Relaxed crystal structures

Ra2HgGe (Fm-3m), relaxed in r2SCAN+rVV10:
{"group": "Fm-3m", "cell": {"a": 8.341}, "sites": [["Ra", "8c", 0.25, 0.25, 0.25], ["Hg", "4b", 0.5, 0.5, 0.5], ["Ge", "4a", 0, 0, 0]]}

GeTe2 (P42/nmc), relaxed in r2SCAN+rVV10:
{"group": "P4_2/nmc", "origin": 1, "cell": {"a": 4.05, "c": 11.761}, "sites": [["Ge", "2a", 0, 0, 0], ["Te", "4d", 0, 0.5, 0.1414]]}

CsGeBi (P63mc), relaxed in r2SCAN+rVV10:
{"group": "P6_3mc", "cell": {"a": 4.321, "c": 14.014}, "sites": [["Ge", "2a", 0, 0, 0], ["Bi", "2b", "1/3", "2/3", 0.0957], ["Cs", "2b", "1/3", "2/3", 0.8076]]}

PbGePo2 (R3m), relaxed in r2SCAN+rVV10:
{"group": "R3m", "cell": {"a": 4.459, "c": 22.781}, "sites": [["Pb", "3a", 0, 0, 0], ["Ge", "3a", 0, 0, 0.499], ["Po", "3a", 0, 0, 0.7469], ["Po", "3a", 0, 0, 0.2304]]}

PbGeTe2 (Cm), relaxed in r2SCAN+rVV10:
{"group": "Cm", "cell": {"a": 7.774, "b": 4.365, "c": 7.641, "beta": 108.98}, "sites": [["Pb", "2a", 0.025, 0, 0.008], ["Ge", "2a", 0.539, 0, 0.507], ["Te", "2a", 0.2392, 0, 0.7267], ["Te", "2a", 0.7566, 0, 0.2739]]}
